Relaxed structures from a DFT study of these cases:
- an O vacancy with 2 N in place of 2 O beside it near the interface of amorphous SiO2 on amorphous InGaZnO4 (model 2)
- an O vacancy near the interface of amorphous SiO2 on amorphous InGaZnO4 (model 2)

They can include metastable forms and reference structures, such as a clean host or a free molecule. Learned potentials proposed many of the starting structures, and made any amorphous part.

A periodic cell (Ga20In20N2O147Si35Zn20), relaxed in r2SCAN:
244
Lattice="11 0 0 0 11 0 0 0 26.7144" pbc="T T T"
O 6.968 1.412 0.124
In 8.391 5.763 0.134
O 3.472 8.991 0.13
In 10.955 8.966 0.067
Zn 8.999 1.085 0.225
Zn 10.682 3.449 0.613
O 7.215 3.916 0.55
O 6.691 6.886 0.775
O 6.749 9.453 0.926
Zn 5.882 0.169 1.005
O 9.704 10.468 0.999
Ga 2.51 10.452 1.078
Zn 2.627 7.495 1.233
O 9.681 7.718 1.279
Zn 2.316 2.496 1.696
O 3.934 6.191 1.701
O 9.501 2.333 1.795
O 1.415 9.113 1.815
O 4.195 10.983 1.773
O 0.979 4.004 2.002
O 1.581 0.788 2.116
O 9.046 5.255 2.122
In 8.439 9.142 2.278
Zn 10.516 0.652 2.442
Zn 10.664 6.496 2.381
In 7.845 3.36 2.588
In 5.691 6.593 2.621
O 3.511 3.263 2.922
O 1.458 6.771 2.93
In 2.809 5.178 3.186
O 6.551 1.888 3.315
Ga 4.524 10.188 3.43
O 7.435 7.556 3.508
Ga 1.608 8.513 3.649
O 8.895 10.72 3.551
O 6.71 4.989 3.668
In 0.013 3.543 3.781
O 3.503 8.694 3.753
O 6.308 10.078 3.782
Ga 8.455 5.889 3.875
Zn 4.777 2.331 4
Zn 1.885 0.713 4.17
O 0.169 1.572 4.251
Ga 7.3 0.573 4.432
O 9.098 3.983 4.4
O 4.402 6.195 4.445
O 10.037 6.663 4.424
O 3.797 0.553 4.463
O 0.865 9.941 4.607
O 1.5 4.583 5.017
Zn 10.066 0.045 5.136
Zn 6.832 8.565 5.171
Ga 5.695 5.074 5.37
Ga 3.674 7.615 5.519
O 8.598 1.259 5.619
O 4.508 3.584 5.557
O 1.747 7.72 5.556
O 5.009 8.882 6.05
Ga 2.708 3.598 6.082
In 0.179 6.313 6.144
O 6.142 0.844 6.152
O 8.224 9.458 6.179
O 6.595 6.586 6.261
O 2.43 1.756 6.421
In 8.971 3.159 6.399
O 6.976 4.086 6.416
In 4.285 10.925 6.449
Ga 1.033 9.432 6.463
O 10.945 10.936 6.927
O 9.478 5.249 7.115
O 3.919 6.583 7.097
Zn 6.116 2.524 7.222
Zn 7.858 0.282 7.278
O 10.868 2.981 7.31
O 2.631 9.854 7.253
Ga 0.84 1.439 7.412
O 10.784 8.291 7.444
Ga 7.634 5.583 7.506
Zn 5.507 7.642 7.614
Ga 8.939 8.69 7.659
O 2.662 4.059 7.842
O 7.962 2.145 8.101
O 1.019 6.111 8.176
Zn 3.288 2.258 8.443
Ga 2.898 5.849 8.431
O 4.495 0.452 8.515
Zn 10.976 4.495 8.54
O 8.029 7.292 8.475
O 8.336 10.044 8.832
O 5.109 2.897 8.868
O 1.648 1.441 9.108
Ga 0.632 7.878 9.226
In 3.487 9.714 9.196
N 7.322 4.786 9.313
O 5.293 8.532 9.274
O 2.508 7.836 9.509
Ga 8.443 2.972 9.715
Ga 5.515 4.5 9.788
Ga 8.684 6.091 9.929
N 3.941 5.551 10.012
Zn 9.816 10.721 9.964
O 9.901 1.684 10.053
O 0.477 9.672 10.056
O 9.759 4.439 10.153
O 10.234 7.206 10.189
In 5.287 1.341 10.387
In 7.044 8.915 10.36
Ga 0.627 2.175 10.455
O 1.343 3.873 10.824
O 3.57 10.937 11.012
O 7.346 2.195 11.058
Ga 3.84 7.194 11.081
O 7.917 7.095 11.31
O 6.149 10.649 11.344
O 4.997 3.528 11.432
Ga 3.118 4.345 11.457
O 8.772 9.789 11.523
In 1.617 10.316 11.687
Zn 10.854 4.839 11.799
O 0.841 1.238 12.028
O 5.434 7.915 11.998
O 2.863 8.537 12.087
In 9.791 8.052 12.198
In 7.765 0.514 12.363
O 3.108 6 12.447
Zn 6.631 3.38 12.565
O 10.982 6.449 12.748
In 4.482 9.825 12.713
In 6.822 6.649 13.011
Zn 1.641 7.277 13.132
O 2.762 3.539 13.17
O 0.458 9.149 13.307
O 7.846 4.741 13.387
O 6.289 1.762 13.515
O 10.286 3.663 13.513
In 1.031 2.386 13.693
O 2.522 10.673 13.726
O 9.121 0.814 13.79
O 8.416 7.648 13.938
In 3.413 5.125 14.327
O 5.573 10.457 14.318
Si 9.046 4.194 14.444
O 5.36 6.203 14.496
Si 1.263 10.008 14.471
Si 5.671 0.988 14.804
O 0.271 0.179 15.008
Si 9.636 0.13 15.123
O 2.193 6.632 15.107
O 4.232 1.636 15.229
O 8.224 3.108 15.321
Si 8.308 8.239 15.444
O 8.998 9.677 15.396
O 1.725 2.741 15.536
O 9.623 5.187 15.624
O 4.138 8.263 15.687
Si 5.389 7.248 15.776
O 6.719 8.13 15.805
O 1.623 9.1 15.756
O 6.657 1.178 16.097
Si 3.191 2.498 16.082
Si 2.604 7.869 16.081
O 3.92 4.057 16.18
O 9.299 0.992 16.441
Si 8.025 1.972 16.453
O 9.022 7.44 16.64
O 5.171 6.262 17.047
Si 9.35 5.92 17.057
Si 4.666 4.792 17.475
O 3.053 1.952 17.576
O 2.576 7.568 17.653
O 5.887 3.884 17.933
O 8.119 5.223 17.857
O 8.056 2.58 17.95
O 10.547 6.036 18.148
O 0.7 0.77 18.387
Si 7.4 3.931 18.515
Si 1.967 1.765 18.746
O 3.6 4.866 18.659
O 1.358 3.175 19.247
Si 2.551 7.915 19.23
O 9.861 9.744 19.243
O 2.969 9.444 19.516
Si 10.823 0.04 19.554
Si 10.828 6.496 19.691
O 1.082 7.508 19.742
O 2.882 1.081 19.898
O 7.401 3.945 20.129
O 3.59 7.028 20.079
Si 3.76 5.435 20.178
O 9.868 1.108 20.333
O 9.646 7.382 20.387
O 0.109 5.124 20.527
Si 2.539 10.636 20.531
Si 9.264 8.949 20.577
O 0.94 10.548 20.636
Si 1.229 3.954 20.662
O 5.227 5.21 20.737
O 7.671 9.009 20.94
O 2.632 4.683 21.045
Si 6.478 4.438 21.377
Si 9.353 0.549 21.776
O 0.95 2.814 21.774
O 9.793 9.939 21.811
O 7.732 0.496 21.871
O 3.178 10.575 21.985
O 5.873 3.194 22.221
Si 7.205 9.969 22.198
O 7.275 5.459 22.308
O 5.612 9.832 22.285
O 9.997 1.471 22.93
Si 4.395 10.591 23.023
Si 0.422 2.216 23.173
O 4.931 1.056 23.435
O 9.564 4.943 23.421
O 8.786 7.372 23.385
Si 5.324 2.604 23.607
Si 8.219 5.854 23.558
O 7.805 9.698 23.689
O 1.345 1.167 24.014
O 3.95 3.321 24.159
O 0.427 3.431 24.221
O 0.897 5.954 24.278
Si 8.829 8.644 24.389
O 3.863 9.859 24.351
Si 10.733 4.844 24.507
O 6.473 2.839 24.74
O 3.178 7.301 24.785
O 10.27 9.147 24.843
O 7.533 5.631 24.973
Si 2.023 6.324 25.381
Si 3.963 8.609 25.36
O 5.543 8.27 25.465
Si 1.177 1.213 25.642
Si 3.446 3.473 25.691
O 8.115 8.19 25.801
O 2.733 4.909 25.892
O 10.201 4.856 26.059
O 10.759 1.773 26.193
O 2.36 2.31 26.224
O 1.504 10.751 26.241
Si 6.359 2.884 26.362
O 4.745 3.128 26.643
O 1.271 7.094 26.588
Si 6.696 8.223 26.566

A periodic cell (Ga20In20N2O147Si35Zn20, charge +1, net moment 1 μB), relaxed in r2SCAN:
244
Lattice="11 0 0 0 11 0 0 0 26.7144" pbc="T T T"
In 8.411 5.776 0.111
In 10.995 8.996 0.07
Zn 9.037 1.122 0.236
O 7 1.431 0.151
O 3.523 9.011 0.158
O 7.258 3.93 0.549
Zn 10.729 3.488 0.605
O 6.706 6.888 0.755
O 6.784 9.461 0.917
Zn 5.899 0.161 0.973
O 9.744 10.505 1.007
Ga 2.548 10.477 1.102
Zn 2.664 7.517 1.238
O 9.725 7.761 1.292
Zn 2.362 2.506 1.697
O 3.952 6.199 1.712
O 4.234 0.008 1.793
O 9.561 2.375 1.812
O 1.452 9.131 1.824
O 1.032 4.031 2.007
O 9.088 5.284 2.109
O 1.627 0.808 2.157
In 8.476 9.181 2.264
Zn 10.57 0.672 2.445
Zn 10.701 6.526 2.368
In 7.889 3.386 2.582
In 5.716 6.622 2.599
O 3.524 3.269 2.966
O 1.48 6.785 2.958
In 2.821 5.185 3.185
O 6.605 1.933 3.354
Ga 4.559 10.193 3.445
O 7.466 7.586 3.464
O 6.745 5.016 3.632
Ga 1.647 8.533 3.645
O 8.924 10.757 3.555
O 3.546 8.685 3.742
In 0.039 3.535 3.755
Ga 8.492 5.934 3.839
O 6.35 10.108 3.777
Zn 4.809 2.317 3.979
Zn 1.914 0.761 4.24
O 0.162 1.575 4.264
Ga 7.349 0.596 4.431
O 9.145 4.018 4.409
O 10.057 6.695 4.447
O 3.849 0.557 4.478
O 4.417 6.181 4.457
O 0.919 9.943 4.628
Zn 10.079 0.042 5.144
O 1.532 4.564 5.066
Zn 6.869 8.619 5.124
Ga 5.734 5.072 5.307
Ga 3.707 7.617 5.515
O 4.584 3.549 5.597
O 1.793 7.702 5.579
O 8.62 1.293 5.659
O 5.011 8.918 6.029
Ga 2.763 3.545 6.111
In 0.257 6.248 6.11
O 6.651 6.686 6.119
O 8.275 9.512 6.132
O 6.169 0.843 6.183
O 2.372 1.721 6.303
In 9.041 3.193 6.41
O 7.052 4.17 6.376
Ga 1.073 9.409 6.467
In 4.269 10.986 6.488
O 10.952 10.898 6.928
Zn 6.116 2.588 7.078
O 9.55 5.265 7.13
O 3.973 6.564 7.13
Zn 7.85 0.344 7.284
Ga 7.755 5.76 7.285
O 2.661 9.819 7.278
Ga 0.865 1.409 7.391
O 10.882 2.957 7.42
Zn 5.569 7.668 7.517
O 10.849 8.267 7.474
Ga 9.046 8.8 7.596
O 2.776 4.028 7.874
O 8.012 2.244 8.136
O 1.036 6.042 8.194
O 8.172 7.38 8.422
Ga 2.906 5.862 8.455
O 4.45 0.474 8.562
Zn 0.025 4.428 8.681
Zn 3.284 2.36 8.791
O 5.344 2.918 8.81
O 8.361 10.097 8.803
O 1.624 1.32 9.078
N 7.079 5.244 9.066
Ga 0.634 7.767 9.231
O 5.374 8.508 9.175
In 3.555 9.616 9.169
Ga 5.378 4.612 9.409
O 2.53 7.727 9.569
Ga 8.576 2.653 9.815
Ga 8.698 6.101 9.851
Zn 9.804 10.589 10.047
O 9.468 4.336 10.144
N 3.903 5.441 10.107
O 0.391 9.481 10.13
O 9.958 1.504 10.177
In 7.076 8.901 10.243
O 10.318 6.974 10.257
In 5.216 1.284 10.406
Ga 0.707 2.015 10.486
O 1.077 3.848 10.731
O 3.655 2.562 10.769
O 3.521 10.587 11.039
O 7.308 2.226 11.141
O 7.86 7.043 11.238
Ga 3.693 7.062 11.202
O 6.105 10.587 11.236
Ga 2.892 4.118 11.4
O 8.695 9.691 11.544
In 1.582 10.143 11.698
Zn 10.691 4.765 11.822
O 5.313 7.832 12.016
O 0.883 1.107 12.061
In 9.75 7.97 12.198
O 2.72 8.334 12.27
O 2.904 5.8 12.422
In 7.522 0.252 12.523
Zn 7.303 3.224 12.805
In 4.37 9.667 12.789
O 10.803 6.325 12.875
In 6.789 6.63 12.968
O 2.72 3.413 13.201
Zn 1.492 7.094 13.235
O 0.34 9.091 13.308
O 8.076 4.842 13.423
O 6.085 1.989 13.485
O 10.367 3.581 13.584
O 8.952 0.827 13.779
In 1.063 2.217 13.754
O 2.48 10.553 13.778
O 8.332 7.677 13.9
O 5.741 10.582 14.092
In 3.354 5.014 14.318
O 5.318 6.132 14.427
Si 9.223 4.259 14.531
Si 1.171 9.916 14.466
Si 5.637 1.084 14.755
O 0.184 0.137 14.93
Si 9.548 0.127 15.091
O 2.153 6.517 15.161
O 4.161 1.481 15.287
O 8.27 3.192 15.318
Si 8.223 8.237 15.417
O 8.88 9.694 15.38
O 1.704 2.64 15.605
O 4.061 8.226 15.552
O 9.8 5.2 15.721
Si 5.314 7.202 15.693
O 6.626 8.114 15.742
O 1.497 8.989 15.743
O 6.664 1.27 16.009
Si 3.175 2.424 16.14
Si 2.551 7.813 16.069
O 3.931 3.971 16.171
O 9.286 1.02 16.4
Si 8.037 2.029 16.431
O 8.952 7.435 16.596
O 5.089 6.24 16.97
Si 9.39 5.971 17.106
Si 4.655 4.763 17.454
O 3.086 1.94 17.653
O 2.611 7.609 17.65
O 8.064 2.595 17.935
O 5.922 3.922 17.907
O 8.169 5.231 17.871
O 10.566 6.17 18.188
O 0.712 0.787 18.427
Si 7.423 3.949 18.521
O 3.61 4.85 18.651
Si 1.975 1.779 18.809
Si 2.6 7.947 19.235
O 1.369 3.201 19.272
O 9.856 9.774 19.28
O 3.017 9.475 19.526
Si 10.836 0.053 19.595
Si 10.87 6.56 19.746
O 1.142 7.546 19.778
O 2.873 1.106 19.977
O 3.655 7.041 20.038
O 7.424 3.941 20.128
Si 3.792 5.447 20.164
O 9.901 1.136 20.377
O 0.134 5.164 20.539
O 9.695 7.429 20.46
Si 9.282 8.989 20.631
Si 2.554 10.637 20.567
Si 1.252 3.992 20.683
O 5.26 5.211 20.713
O 0.956 10.522 20.652
O 2.658 4.724 21.046
O 7.69 9.041 20.985
Si 6.509 4.455 21.378
Si 9.374 0.589 21.821
O 0.974 2.859 21.801
O 7.753 0.531 21.916
O 9.815 9.98 21.858
O 3.184 10.549 22.021
O 5.905 3.227 22.238
Si 7.224 10.003 22.241
O 7.321 5.488 22.281
O 5.632 9.861 22.325
O 10.024 1.514 22.968
Si 4.407 10.616 23.05
Si 0.453 2.253 23.2
O 4.924 1.095 23.426
O 9.606 4.973 23.417
O 8.818 7.399 23.386
Si 8.254 5.878 23.543
Si 5.345 2.632 23.617
O 7.828 9.722 23.728
O 1.381 1.2 24.032
O 3.982 3.363 24.176
O 0.468 3.467 24.25
O 0.933 5.993 24.283
Si 8.864 8.662 24.4
O 3.89 9.91 24.398
Si 10.77 4.883 24.51
O 6.496 2.837 24.753
O 3.209 7.337 24.8
O 7.556 5.636 24.95
O 10.302 9.172 24.853
Si 2.055 6.356 25.391
Si 3.998 8.639 25.378
O 5.579 8.296 25.456
Si 1.217 1.241 25.659
Si 3.48 3.509 25.707
O 8.158 8.179 25.809
O 2.761 4.941 25.909
O 10.233 4.896 26.063
O 10.8 1.803 26.211
O 2.399 2.339 26.246
O 1.543 10.78 26.266
Si 6.389 2.898 26.373
O 1.302 7.122 26.602
Si 6.73 8.231 26.556
O 4.778 3.16 26.664

A periodic cell (Ga20In20N2O147Si35Zn20, charge +1, net moment 1 μB), relaxed in r2SCAN:
244
Lattice="11 0 0 0 11 0 0 0 26.7144" pbc="T T T"
In 8.391 5.773 0.108
O 3.49 9.019 0.14
In 10.956 9.004 0.064
Zn 9.012 1.135 0.238
O 6.978 1.438 0.158
Zn 10.716 3.49 0.595
O 7.23 3.934 0.556
O 6.689 6.886 0.76
Zn 5.866 0.153 0.938
O 6.752 9.456 0.921
O 9.708 10.517 1.012
Ga 2.519 10.477 1.082
Zn 2.628 7.525 1.223
O 9.692 7.78 1.298
Zn 2.346 2.513 1.687
O 3.927 6.213 1.695
O 4.205 0.021 1.773
O 9.549 2.392 1.829
O 1.424 9.141 1.818
O 1.016 4.039 1.99
O 1.596 0.814 2.135
O 9.063 5.297 2.116
In 8.444 9.2 2.278
Zn 10.541 0.68 2.447
Zn 10.668 6.551 2.378
In 7.863 3.402 2.588
In 5.689 6.627 2.598
O 1.454 6.803 2.95
O 3.489 3.272 2.978
In 2.791 5.198 3.158
O 6.588 1.957 3.378
Ga 4.543 10.221 3.426
O 7.433 7.602 3.476
Ga 1.621 8.551 3.643
O 8.912 10.778 3.57
In 0.001 3.551 3.729
O 6.72 5.033 3.652
O 3.521 8.721 3.745
O 6.327 10.133 3.794
Ga 8.46 5.947 3.85
Zn 4.795 2.351 4.002
Zn 1.905 0.748 4.18
O 0.186 1.605 4.285
Ga 7.336 0.619 4.45
O 9.118 4.032 4.415
O 4.391 6.204 4.434
O 10.022 6.723 4.446
O 3.82 0.578 4.476
O 0.889 9.97 4.619
O 1.481 4.602 5.028
Zn 6.851 8.613 5.142
Zn 10.082 0.084 5.154
Ga 5.7 5.107 5.334
Ga 3.683 7.633 5.498
O 4.544 3.595 5.593
O 1.764 7.741 5.57
O 8.616 1.306 5.683
O 5.008 8.912 6.031
Ga 2.717 3.621 6.059
In 0.202 6.311 6.122
O 6.161 0.888 6.193
O 6.607 6.679 6.171
O 8.234 9.519 6.161
O 2.435 1.782 6.419
In 9.008 3.221 6.415
O 7.005 4.169 6.407
Ga 1.059 9.446 6.467
In 4.311 10.936 6.452
O 10.961 10.944 6.943
O 9.495 5.282 7.146
O 3.944 6.594 7.089
Zn 6.095 2.614 7.16
Zn 7.841 0.348 7.302
O 2.648 9.884 7.269
Ga 0.858 1.445 7.422
O 10.852 2.971 7.43
Ga 7.669 5.727 7.374
O 10.81 8.313 7.465
Zn 5.511 7.687 7.574
Ga 8.981 8.78 7.628
O 2.685 4.065 7.83
O 7.962 2.285 8.159
O 1.026 6.111 8.175
Zn 3.331 2.254 8.389
Ga 2.902 5.861 8.404
O 8.097 7.36 8.444
O 4.519 0.468 8.533
Zn 0.034 4.489 8.625
O 8.335 10.103 8.825
O 5.147 2.908 8.855
O 1.725 1.405 9.099
N 7.065 5.17 9.198
Ga 0.647 7.846 9.225
O 5.321 8.562 9.228
In 3.503 9.724 9.2
O 2.53 7.839 9.525
Ga 8.646 2.69 9.804
Ga 5.394 4.492 9.796
Ga 8.699 6.127 9.88
N 3.846 5.532 10.037
Zn 9.825 10.594 10.014
O 10.036 1.528 10.083
O 9.56 4.371 10.129
O 0.475 9.592 10.108
O 10.287 7.097 10.212
In 5.29 1.341 10.394
In 7.027 8.911 10.353
Ga 0.744 2.101 10.469
O 1.226 3.892 10.738
O 3.56 10.893 11.031
O 7.398 2.157 11.08
Ga 3.77 7.179 11.113
O 7.9 7.069 11.28
O 6.134 10.64 11.343
O 5.012 3.509 11.424
Ga 3.014 4.356 11.448
O 8.741 9.734 11.537
In 1.618 10.255 11.725
Zn 10.751 4.789 11.816
O 5.401 7.893 11.966
O 0.912 1.207 12.052
O 2.829 8.496 12.147
In 9.774 8.006 12.218
In 7.706 0.444 12.441
O 3.048 5.973 12.47
Zn 6.651 3.372 12.561
In 4.46 9.79 12.738
O 10.937 6.394 12.775
In 6.794 6.629 12.993
O 2.689 3.505 13.11
Zn 1.589 7.23 13.198
O 0.432 9.117 13.336
O 7.848 4.735 13.377
O 6.273 1.771 13.52
O 10.26 3.625 13.507
In 0.985 2.333 13.736
O 9.148 0.792 13.766
O 2.52 10.619 13.764
O 8.387 7.63 13.916
In 3.366 5.059 14.335
O 5.615 10.457 14.287
Si 9.032 4.183 14.451
O 5.326 6.171 14.462
Si 1.25 9.969 14.501
Si 5.66 0.985 14.807
O 0.27 0.166 15.016
Si 9.628 0.11 15.12
O 2.168 6.581 15.134
O 4.206 1.6 15.219
O 8.209 3.092 15.316
Si 8.281 8.222 15.425
O 8.972 9.661 15.366
O 1.747 2.796 15.523
O 9.623 5.171 15.621
O 4.109 8.233 15.647
Si 5.363 7.22 15.743
O 6.687 8.113 15.76
O 1.585 9.049 15.779
O 6.641 1.175 16.1
Si 3.193 2.482 16.093
Si 2.588 7.83 16.096
O 3.945 4.025 16.176
O 9.282 0.975 16.428
Si 8.013 1.963 16.459
O 8.995 7.424 16.617
O 5.17 6.243 17.02
Si 9.345 5.913 17.055
Si 4.675 4.779 17.476
O 3.032 1.919 17.57
O 2.603 7.551 17.667
O 5.894 3.874 17.941
O 8.122 5.208 17.853
O 8.059 2.568 17.952
O 10.543 6.052 18.139
O 0.684 0.757 18.39
Si 7.407 3.92 18.524
O 3.6 4.86 18.649
Si 1.951 1.749 18.753
O 1.352 3.166 19.238
Si 2.557 7.908 19.245
O 9.844 9.739 19.252
O 2.98 9.435 19.529
Si 10.813 0.027 19.565
Si 10.825 6.5 19.689
O 1.079 7.513 19.735
O 2.871 1.073 19.902
O 7.417 3.938 20.135
O 3.587 7.013 20.093
Si 3.761 5.42 20.176
O 9.871 1.103 20.346
O 9.643 7.378 20.392
O 0.112 5.124 20.514
Si 2.535 10.627 20.539
Si 9.255 8.944 20.59
O 0.936 10.527 20.635
Si 1.226 3.948 20.654
O 5.233 5.192 20.719
O 2.635 4.663 21.038
O 7.663 9.004 20.956
Si 6.49 4.445 21.376
Si 9.353 0.547 21.789
O 0.94 2.814 21.771
O 9.789 9.935 21.823
O 7.731 0.497 21.882
O 3.167 10.582 21.996
O 5.895 3.211 22.238
Si 7.198 9.972 22.207
O 7.284 5.488 22.287
O 5.604 9.845 22.293
O 9.999 1.469 22.943
Si 4.39 10.609 23.027
Si 0.419 2.224 23.174
O 4.923 1.076 23.434
O 9.569 4.956 23.408
O 8.806 7.385 23.387
Si 8.226 5.87 23.542
Si 5.331 2.618 23.615
O 7.792 9.7 23.701
O 1.35 1.185 24.024
O 3.963 3.345 24.17
O 0.429 3.446 24.219
O 0.904 5.974 24.274
Si 8.835 8.658 24.388
O 3.864 9.889 24.366
Si 10.739 4.863 24.492
O 6.475 2.838 24.757
O 3.18 7.325 24.797
O 10.267 9.184 24.848
O 7.531 5.636 24.953
Si 2.022 6.346 25.384
Si 3.97 8.631 25.363
O 5.55 8.289 25.46
Si 1.184 1.238 25.648
Si 3.454 3.5 25.697
O 8.13 8.183 25.804
O 2.731 4.931 25.9
O 10.206 4.882 26.049
O 10.77 1.805 26.208
O 2.372 2.331 26.236
O 1.503 10.777 26.256
Si 6.362 2.903 26.376
O 1.267 7.118 26.591
Si 6.705 8.227 26.556
O 4.749 3.158 26.663

A periodic cell (Ga20In20N2O147Si35Zn20, charge +1, net moment 1 μB), relaxed in r2SCAN:
244
Lattice="11 0 0 0 11 0 0 0 26.7144" pbc="T T T"
O 6.979 1.428 0.145
In 8.377 5.764 0.099
In 10.975 9.009 0.08
Zn 9.018 1.139 0.241
O 3.522 9.022 0.161
O 7.247 3.919 0.538
Zn 10.712 3.506 0.615
O 6.678 6.879 0.741
Zn 5.875 0.145 0.939
O 6.772 9.456 0.914
O 9.723 10.524 1.015
Ga 2.537 10.486 1.094
Zn 2.652 7.524 1.231
O 9.713 7.794 1.314
Zn 2.349 2.518 1.697
O 3.934 6.2 1.701
O 4.219 0.03 1.783
O 9.546 2.389 1.821
O 1.443 9.143 1.818
O 1.014 4.037 2.021
O 1.609 0.818 2.147
O 9.062 5.296 2.102
In 8.46 9.21 2.279
Zn 10.55 0.691 2.45
Zn 10.679 6.54 2.371
In 7.876 3.401 2.592
In 5.698 6.626 2.589
O 1.468 6.793 2.947
O 3.509 3.279 2.969
In 2.8 5.193 3.179
O 6.595 1.968 3.396
O 7.445 7.602 3.449
Ga 4.554 10.216 3.434
O 6.729 5.03 3.634
Ga 1.637 8.538 3.633
O 8.908 10.803 3.564
O 3.541 8.705 3.727
In 0.021 3.541 3.772
Ga 8.474 5.948 3.837
O 6.343 10.14 3.772
Zn 4.794 2.344 3.989
Zn 1.904 0.747 4.2
O 0.171 1.581 4.285
O 9.131 4.031 4.42
O 4.408 6.194 4.432
O 10.044 6.718 4.423
O 3.832 0.576 4.468
Ga 7.341 0.627 4.464
O 0.908 9.948 4.612
O 1.516 4.568 5.08
Zn 6.856 8.64 5.102
Zn 10.057 0.062 5.155
Ga 5.715 5.094 5.31
Ga 3.704 7.634 5.483
O 4.553 3.579 5.62
O 1.793 7.707 5.563
O 8.619 1.336 5.707
O 4.998 8.938 6.021
Ga 2.743 3.562 6.131
In 0.217 6.266 6.106
O 6.649 6.713 6.092
O 8.275 9.527 6.088
O 6.165 0.853 6.195
O 2.412 1.728 6.362
O 7.027 4.186 6.377
Ga 1.069 9.399 6.444
In 4.248 0.009 6.476
In 9.042 3.245 6.468
O 10.944 10.882 6.926
Zn 6.115 2.603 7.069
O 9.515 5.306 7.081
O 4.007 6.538 7.071
Zn 7.857 0.393 7.318
Ga 7.745 5.797 7.269
O 2.646 9.833 7.265
Ga 0.872 1.374 7.383
O 10.902 2.937 7.42
O 10.829 8.257 7.428
Zn 5.571 7.685 7.491
Ga 9.032 8.803 7.548
O 2.662 4.047 7.922
O 1.066 6.081 8.143
O 8.001 2.286 8.219
O 8.147 7.417 8.435
Ga 2.946 5.992 8.453
O 4.435 0.463 8.552
Zn 0.646 4.235 8.619
Zn 3.288 2.334 8.789
O 5.302 2.921 8.779
O 8.384 10.112 8.757
N 7.096 5.24 9.035
O 1.596 1.337 9.091
In 3.561 9.599 9.15
Ga 0.627 7.757 9.187
O 5.347 8.432 9.193
Ga 5.395 4.612 9.38
O 2.535 7.724 9.503
Ga 8.548 2.66 9.921
Ga 8.732 6.025 9.856
O 0.458 9.492 10.047
Zn 9.85 10.554 9.979
N 3.931 5.469 10.065
O 10.32 6.969 10.218
In 7.13 8.825 10.164
O 9.912 1.469 10.256
In 5.202 1.234 10.401
O 9.329 4.299 10.396
Ga 0.669 1.985 10.52
O 1.087 3.841 10.644
O 3.683 2.563 10.771
O 3.555 10.588 11.027
O 6.201 10.542 11.082
O 7.876 7.006 11.218
Ga 3.82 7.061 11.211
O 7.258 2.167 11.288
Ga 2.908 4.107 11.393
O 8.772 9.62 11.473
In 1.602 10.113 11.669
Zn 10.651 4.701 11.839
O 0.912 1.081 12.076
O 5.38 7.889 12.074
In 9.815 7.911 12.178
O 2.76 8.296 12.218
In 7.644 0.194 12.368
O 3.124 5.753 12.434
O 10.924 6.294 12.827
In 4.394 9.712 12.789
Zn 7.195 3.255 12.897
In 6.854 6.617 12.969
O 2.59 3.427 13.169
Zn 1.636 6.968 13.213
O 0.344 9.112 13.224
O 8.133 4.862 13.414
O 10.391 3.568 13.592
O 5.741 0.105 13.728
O 8.927 0.821 13.76
In 1.035 2.185 13.794
O 5.648 2.8 13.837
O 2.503 10.501 13.766
O 8.409 7.657 13.891
In 3.556 4.868 14.282
O 5.399 6.114 14.423
Si 1.169 9.872 14.422
Si 9.252 4.272 14.522
Si 5.523 1.435 14.697
O 0.184 0.099 14.912
Si 9.54 0.12 15.067
O 2.299 6.427 15.118
O 8.302 3.207 15.301
O 4.052 1.427 15.378
Si 8.252 8.223 15.4
O 8.901 9.679 15.367
O 4.093 8.238 15.505
O 1.638 2.625 15.658
O 9.825 5.213 15.718
Si 5.34 7.202 15.662
O 6.639 8.146 15.669
O 1.481 8.88 15.653
O 6.624 1.363 15.909
Si 2.59 7.758 16.009
Si 3.1 2.42 16.212
O 3.893 3.951 16.213
O 9.248 1.01 16.368
Si 8.013 2.043 16.393
O 8.923 7.423 16.61
O 5.095 6.245 16.943
Si 9.385 5.959 17.106
Si 4.637 4.78 17.459
O 2.639 7.617 17.603
O 3.045 1.973 17.734
O 8.026 2.579 17.911
O 5.896 3.934 17.918
O 8.164 5.206 17.855
O 10.546 6.163 18.2
O 0.668 0.825 18.458
Si 7.404 3.936 18.511
O 3.594 4.894 18.655
Si 1.924 1.81 18.872
Si 2.596 7.975 19.184
O 1.329 3.241 19.314
O 9.797 9.81 19.29
O 2.994 9.511 19.475
Si 10.798 0.068 19.613
Si 10.862 6.594 19.744
O 1.129 7.586 19.716
O 2.805 1.127 20.047
O 3.635 7.082 20.029
O 7.404 3.931 20.119
Si 3.784 5.49 20.166
O 9.888 1.158 20.415
O 9.691 7.463 20.463
O 0.139 5.225 20.576
Si 9.256 9.012 20.645
O 0.92 10.486 20.641
Si 2.517 10.623 20.565
Si 1.242 4.043 20.719
O 5.26 5.255 20.702
O 7.667 9.053 21.007
O 2.662 4.761 21.061
Si 6.495 4.471 21.364
O 0.956 2.912 21.837
Si 9.356 0.606 21.854
O 9.791 9.996 21.878
O 7.734 0.545 21.951
O 3.153 10.481 22.013
O 5.871 3.26 22.232
O 7.331 5.493 22.259
O 5.615 9.872 22.343
Si 7.205 10.014 22.265
O 10.009 1.536 22.996
Si 4.372 10.62 23.041
Si 0.438 2.28 23.222
O 4.855 1.121 23.372
O 9.601 4.974 23.422
O 8.811 7.4 23.388
Si 8.246 5.878 23.534
Si 5.305 2.644 23.6
O 7.809 9.721 23.749
O 1.369 1.218 24.04
O 3.954 3.382 24.177
O 0.458 3.48 24.288
O 0.92 6.009 24.282
Si 8.853 8.66 24.407
O 3.878 9.938 24.411
Si 10.758 4.9 24.522
O 6.459 2.816 24.741
O 3.197 7.356 24.797
O 7.532 5.625 24.932
O 10.286 9.18 24.862
Si 2.043 6.375 25.388
O 5.571 8.31 25.447
Si 3.99 8.655 25.377
Si 1.202 1.255 25.667
Si 3.461 3.526 25.71
O 8.15 8.159 25.814
O 2.745 4.96 25.912
O 10.219 4.92 26.074
O 10.785 1.813 26.226
O 2.383 2.355 26.255
O 1.529 10.791 26.264
Si 6.367 2.894 26.363
O 1.288 7.141 26.597
Si 6.718 8.228 26.552
O 4.761 3.173 26.662
